Relaxed surfaces of RbKCuVSe4 (F222)

Miller indices refer to the conventional cell with roughly a = 5.6 Å, b = 13.3 Å, c = 23.7 Å. A slab's termination, or an adsorbate's site, needn't be the most stable one. Unless it was free, the lattice is the bulk crystal's, which may come from another functional.

A (012) slab (6 Cu, 6 K, 6 Rb, 24 Se and 6 V atoms), relaxed in r2SCAN+rVV10 with the first 20 atoms held:
48
Lattice="5.6045 0 0 2.8022 17.8595 0 0 0 30.7279" pbc="T T F"
Se 2.888 9.086 12.379
K 1.401 1.335 13.027
Rb 2.802 5.576 13.281
Se 4.114 15.741 13.92
Se 5.518 11.057 14.114
V 4.203 9.183 14.256
Cu 7.006 9.183 14.256
Se 5.518 7.308 14.398
Se 4.114 2.624 14.592
Rb 2.802 12.789 15.231
K 7.006 17.031 15.485
Se 2.888 9.279 16.133
Se 1.49 4.65 16.375
V 2.802 2.768 16.47
Cu 5.604 2.768 16.47
Se 1.49 0.886 16.566
Se 5.691 14.117 16.808
K 4.203 6.365 17.456
Rb 5.604 10.607 17.71
Se 4.114 2.912 18.349
Se 5.642 3.923 8.027
Rb 5.404 0.557 8.868
Se 2.705 5.889 9.714
V 1.36 4.03 9.852
Cu 4.164 3.989 9.901
Se 2.636 2.123 10.001
Se 4.125 15.531 10.158
Rb 5.552 7.479 10.805
K 4.29 12.281 11.348
Se 5.671 4.157 11.777
V 2.811 15.631 12.029
Cu 5.608 15.629 12.039
Se 7.099 17.501 12.004
Se 7.107 13.738 12.138
Se 2.689 16.106 18.565
Cu 4.206 14.231 18.695
V 6.997 14.212 18.704
Se 2.727 12.352 18.759
Se 1.294 7.694 18.91
Rb 5.496 17.678 19.589
K 1.444 4.53 19.764
Se 5.692 14.264 20.58
Se 4.306 9.694 20.744
Cu 2.798 7.815 20.794
V 5.601 7.794 20.839
Se 4.274 5.916 20.933
K 7.119 11.192 21.618
Se 1.318 7.903 22.66
